Relaxed structures: Fm-3m SrF2(110) on P42/mnm CoF2(100)

2 cells of SrF2(110) on 3 of CoF2(100), with [001] along [01-1]; the film is strained by −1.8% and −4.6% in the plane and +2.9% along its normal. The learned potential PET-MAD placed the film on the substrate, for up to three pairs of terminations. DFT then relaxed up to 6 Å on each side of the interface, with the rest of the substrate held and the rest of the film rigid, and the same atoms of each slab alone.

The interface (24 Co, 84 F and 18 Sr atoms), relaxed in r2SCAN+rVV10:
126
Lattice="3.1789 4.6316 0 -6.3578 4.6316 0 0 0 50.4" pbc="T T F"
F -0.003 1.695 6.57
F -3.181 6.327 6.57
F -0.003 6.327 6.57
Co -1.591 2.273 7.526
Co -4.77 6.904 7.526
Co -1.591 6.904 7.526
F -3.179 3.332 8.402
F 0 3.332 8.402
F -3.179 7.963 8.402
F -4.769 5.594 9.022
F -1.59 5.594 9.022
F 1.589 5.594 9.022
Co -0.001 0.003 9.902
Co -3.179 4.634 9.902
Co -0.001 4.634 9.902
F -4.77 3.704 10.802
F -1.591 3.704 10.802
F 1.588 3.704 10.802
F 0 1.393 11.338
F -3.179 6.025 11.338
F 0 6.025 11.338
Co -1.589 2.316 12.243
Co 1.589 2.316 12.243
Co -1.589 6.947 12.243
F -3.179 3.226 13.154
F 0 3.226 13.154
F -3.179 7.858 13.154
F -4.768 5.542 13.649
F -1.589 5.542 13.649
F 1.589 5.542 13.649
Co 0 0 14.559
Co -3.179 4.632 14.559
Co 0 4.632 14.559
F -4.768 3.721 15.469
F -1.589 3.721 15.469
F 1.589 3.721 15.469
F 0 1.405 15.965
F -3.179 6.037 15.965
F 0 6.037 15.965
Co -1.589 2.316 16.875
Co 1.589 2.316 16.875
Co -1.589 6.947 16.875
F -3.179 3.226 17.785
F 0 3.226 17.785
F -3.179 7.858 17.785
F -4.768 5.542 18.281
F -1.589 5.542 18.281
F 1.589 5.542 18.281
Co 0 0 19.191
Co -3.179 4.632 19.191
Co 0 4.632 19.191
F -4.774 3.681 20.053
F -1.577 3.708 20.104
F 1.583 3.702 20.067
F 0.035 6.002 20.641
F -0.007 1.383 20.666
F -3.211 5.99 20.651
Co 1.554 2.367 21.522
Co -1.58 6.912 21.477
Co -1.572 2.342 21.581
F -3.199 3.317 22.296
F -3.172 7.926 22.277
F 0 3.32 22.514
F -4.779 5.691 23.032
F 1.614 5.634 23.07
F -1.576 5.698 23.058
Co -3.171 4.652 23.753
Co -3.132 9.194 23.762
Co -0.004 4.658 24.101
F -4.726 3.752 24.631
F -1.765 3.841 24.761
F 1.793 3.881 24.857
F 0.078 5.575 25.83
Sr -3.894 2.993 26.915
F -4.782 5.269 26.964
Sr 2.37 5.109 27.068
F -3.059 7.548 27.193
F -1.522 2.739 27.285
F -1.371 6.198 28.967
Sr -3.926 6.29 29.017
F -3.26 3.966 29.134
F 1.522 4.024 29.056
F 0.017 1.551 29.204
Sr -0.849 3.853 29.241
F -4.713 5.085 31.237
Sr 2.399 5.054 31.226
F -3.22 7.359 31.16
Sr -0.812 7.383 31.191
F -1.577 2.745 31.254
F -0.045 5.044 31.256
F -0.043 1.567 33.314
F -3.221 3.883 33.314
Sr -0.797 3.9 33.313
F 1.627 3.918 33.313
Sr -3.976 6.215 33.313
F -1.552 6.234 33.313
F -1.552 2.76 35.414
F -0.043 5.04 35.415
F -4.731 5.076 35.414
Sr 2.382 5.058 35.414
F -3.221 7.356 35.415
Sr -0.797 7.373 35.414
F -0.043 1.567 37.516
F -3.221 3.883 37.516
Sr -0.797 3.9 37.516
F 1.627 3.918 37.515
Sr -3.976 6.215 37.516
F -1.552 6.234 37.515
F -1.548 2.765 39.625
F -0.045 5.036 39.627
F -4.726 5.081 39.625
Sr 2.381 5.058 39.598
F -3.224 7.352 39.627
Sr -0.797 7.374 39.598
F -0.041 1.563 41.692
F -3.22 3.879 41.692
F 1.628 3.921 41.695
F -1.551 6.237 41.695
Sr -0.797 3.899 41.772
Sr -3.976 6.215 41.772
Sr 2.383 5.057 43.68
Sr -0.796 7.373 43.68
F -1.58 2.701 43.809
F -4.759 5.017 43.809
F -0.01 5.1 43.816
F -3.189 7.416 43.816

The strained slab of Fm-3m SrF2(110) alone (36 F and 18 Sr atoms), relaxed in r2SCAN+rVV10:
54
Lattice="3.1789 4.6316 0 -6.3578 4.6316 0 0 0 30.24" pbc="T T F"
F -1.571 2.706 6.726
F -4.751 5.02 6.726
F -0.001 5.103 6.717
F -3.183 7.419 6.717
Sr 2.392 5.06 6.856
Sr -0.787 7.377 6.856
F -0.034 1.567 8.842
F -3.212 3.883 8.842
Sr -0.79 3.904 8.759
F 1.635 3.925 8.839
Sr -3.97 6.219 8.758
F -1.545 6.24 8.839
F -1.542 2.768 10.912
F -0.037 5.041 10.91
F -4.719 5.083 10.913
Sr 2.389 5.059 10.939
F -3.217 7.355 10.91
Sr -0.79 7.377 10.939
F -0.037 1.568 13.021
F -3.216 3.884 13.021
Sr -0.791 3.901 13.02
F 1.633 3.919 13.02
Sr -3.97 6.217 13.02
F -1.546 6.235 13.02
F -1.546 2.761 15.121
F -0.037 5.042 15.122
F -4.725 5.077 15.121
Sr 2.387 5.059 15.121
F -3.216 7.358 15.122
Sr -0.791 7.375 15.121
F -0.037 1.568 17.223
F -3.216 3.884 17.223
Sr -0.791 3.901 17.223
F 1.633 3.919 17.222
Sr -3.97 6.217 17.223
F -1.546 6.235 17.222
F -1.542 2.766 19.332
F -0.04 5.038 19.334
F -4.721 5.082 19.332
Sr 2.387 5.059 19.305
F -3.219 7.354 19.334
Sr -0.792 7.375 19.305
F -0.035 1.565 21.399
F -3.214 3.881 21.399
F 1.633 3.922 21.402
F -1.546 6.238 21.402
Sr -0.791 3.901 21.479
Sr -3.97 6.216 21.479
Sr 2.389 5.059 23.387
Sr -0.79 7.375 23.387
F -1.574 2.702 23.517
F -4.753 5.018 23.517
F -0.004 5.102 23.523
F -3.183 7.418 23.523
